Relaxed surfaces of KRbNa2Bi2Si2C2O13 (P1)

Miller indices refer to the conventional cell with roughly a = 5.5 Å, b = 5.5 Å, c = 12.6 Å, alpha = 102.5°, beta = 102.5°, gamma = 59.7°. A slab's termination, or an adsorbate's site, needn't be the most stable one. Unless it was free, the lattice is the bulk crystal's, which may come from another functional.

A (001) slab (2 Bi, 2 C, 1 K, 2 Na, 13 O, 1 Rb and 2 Si atoms), relaxed in r2SCAN+rVV10 with the first 9 atoms held:
23
Lattice="5.4207 0 0 2.7027 4.8255 0 0 0 26.1783" pbc="T T F"
O 1.437 1.129 11.454
Si 2.788 0.254 11.585
O 4.158 1.125 11.584
Rb 2.788 3.464 12.244
O 5.371 4.385 13.095
K 5.79 1.674 14.012
Si 3.058 0.056 14.633
O 3.199 1.678 14.611
O 7.17 4.131 14.893
O 6.768 3.025 8.05
Na 5.329 4.777 8.244
C 2.538 3.161 8.502
O 3.106 4.308 8.572
O 3.163 2.09 8.918
Bi 5.417 1.76 9.888
O 5.56 3.848 10.539
O 4.536 4.476 15.597
Bi 3.047 3.108 16.325
O 5.376 2.385 17.116
O 5.186 0.24 17.75
C 5.89 1.326 17.674
Na 5.74 4.476 17.995
O 1.658 1.381 18.116

A (001) slab (4 Bi, 4 C, 2 K, 4 Na, 26 O, 2 Rb and 4 Si atoms), relaxed in r2SCAN+rVV10 with the first 26 atoms held:
46
Lattice="5.4207 0 0 2.7027 4.8255 0 0 0 37.8623" pbc="T T F"
Rb 2.788 3.464 12.244
O 5.371 4.385 13.095
K 5.79 1.674 14.012
Si 3.058 0.056 14.633
O 3.199 1.678 14.611
O 7.17 4.131 14.893
O 4.527 4.494 15.597
Bi 3.024 3.105 16.302
O 5.637 2.32 16.759
C 5.911 1.331 17.541
O 5.087 0.323 17.631
Na 5.669 4.413 17.955
O 1.566 1.335 18.228
O 4.456 2.972 19.634
Na 3.008 4.788 19.902
O 6.231 4.186 20.237
C 5.565 3.082 20.277
O 5.994 2.08 20.975
Bi 2.995 1.656 21.591
O 3.185 3.721 22.219
O 4.436 0.997 23.138
Si 0.367 0.122 23.269
O 1.736 0.992 23.268
Rb 5.787 3.332 23.928
O 2.949 4.252 24.779
K 3.368 1.541 25.695
O 6.762 3.007 8.055
Na 5.324 4.76 8.227
C 2.544 3.146 8.475
O 3.1 4.298 8.548
O 3.192 2.075 8.849
Bi 5.415 1.742 9.871
O 5.495 3.824 10.54
O 1.468 1.175 11.441
O 4.144 1.095 11.546
Si 2.772 0.237 11.576
O 6.216 1.534 26.314
Si 3.333 4.742 26.32
O 4.716 3.968 26.611
O 7.508 4.35 27.265
Bi 6.048 2.969 28.023
O 2.954 2.261 28.819
O 2.766 0.113 29.44
C 3.469 1.198 29.367
Na 3.322 4.348 29.686
O 4.661 1.249 29.804
